Relaxed crystal structures

Co10SnB3 (Fm-3m), relaxed in r2SCAN:
{"group": "Fm-3m", "cell": {"a": 10.462}, "sites": [["Co", "32f", 0.3853, 0.3853, 0.3853], ["Co", "48h", 0, 0.1685, 0.1685], ["Sn", "8c", 0.25, 0.25, 0.25], ["B", "24e", 0.276, 0, 0]]}

Co3SnC (Pm-3m), relaxed in r2SCAN:
{"group": "Pm-3m", "cell": {"a": 3.825}, "sites": [["Co", "3c", 0, 0.5, 0.5], ["Sn", "1a", 0, 0, 0], ["C", "1b", 0.5, 0.5, 0.5]]}

Y3Co8Sn4 (P63mc), relaxed in r2SCAN:
{"group": "P6_3mc", "cell": {"a": 8.967, "c": 7.362}, "sites": [["Y", "6c", 0.4711, 0.5289, 0], ["Co", "2a", 0, 0, 0.215], ["Co", "2b", "1/3", "2/3", 0.288], ["Co", "6c", 0.0983, 0.9017, 0.9679], ["Co", "6c", 0.1586, 0.8414, 0.675], ["Sn", "2b", "1/3", "2/3", 0.6663], ["Sn", "6c", 0.173, 0.827, 0.2956]]}

Co3Sn2S2 (R-3m), relaxed in r2SCAN:
{"group": "R-3m", "cell": {"a": 5.362, "c": 13.012}, "sites": [["Co", "9d", 0.5, 0, 0.5], ["Sn", "3a", 0, 0, 0], ["Sn", "3b", 0, 0, 0.5], ["S", "6c", 0, 0, 0.2805]]}

Ti2Co3Sn2 (R3m), relaxed in r2SCAN:
{"group": "R3m", "cell": {"a": 4.23, "c": 20.54}, "sites": [["Ti", "3a", 0, 0, 0], ["Ti", "3a", 0, 0, 0.4931], ["Co", "3a", 0, 0, 0.1241], ["Co", "3a", 0, 0, 0.6189], ["Co", "3a", 0, 0, 0.8717], ["Sn", "3a", 0, 0, 0.2517], ["Sn", "3a", 0, 0, 0.7435]]}

YCoSn (Pnma), relaxed in r2SCAN:
{"group": "Pnma", "cell": {"a": 7.365, "b": 4.586, "c": 7.486}, "sites": [["Y", "4c", 0.0227, 0.25, 0.2116], ["Co", "4c", 0.3421, 0.25, 0.9329], ["Sn", "4c", 0.2082, 0.25, 0.602]]}
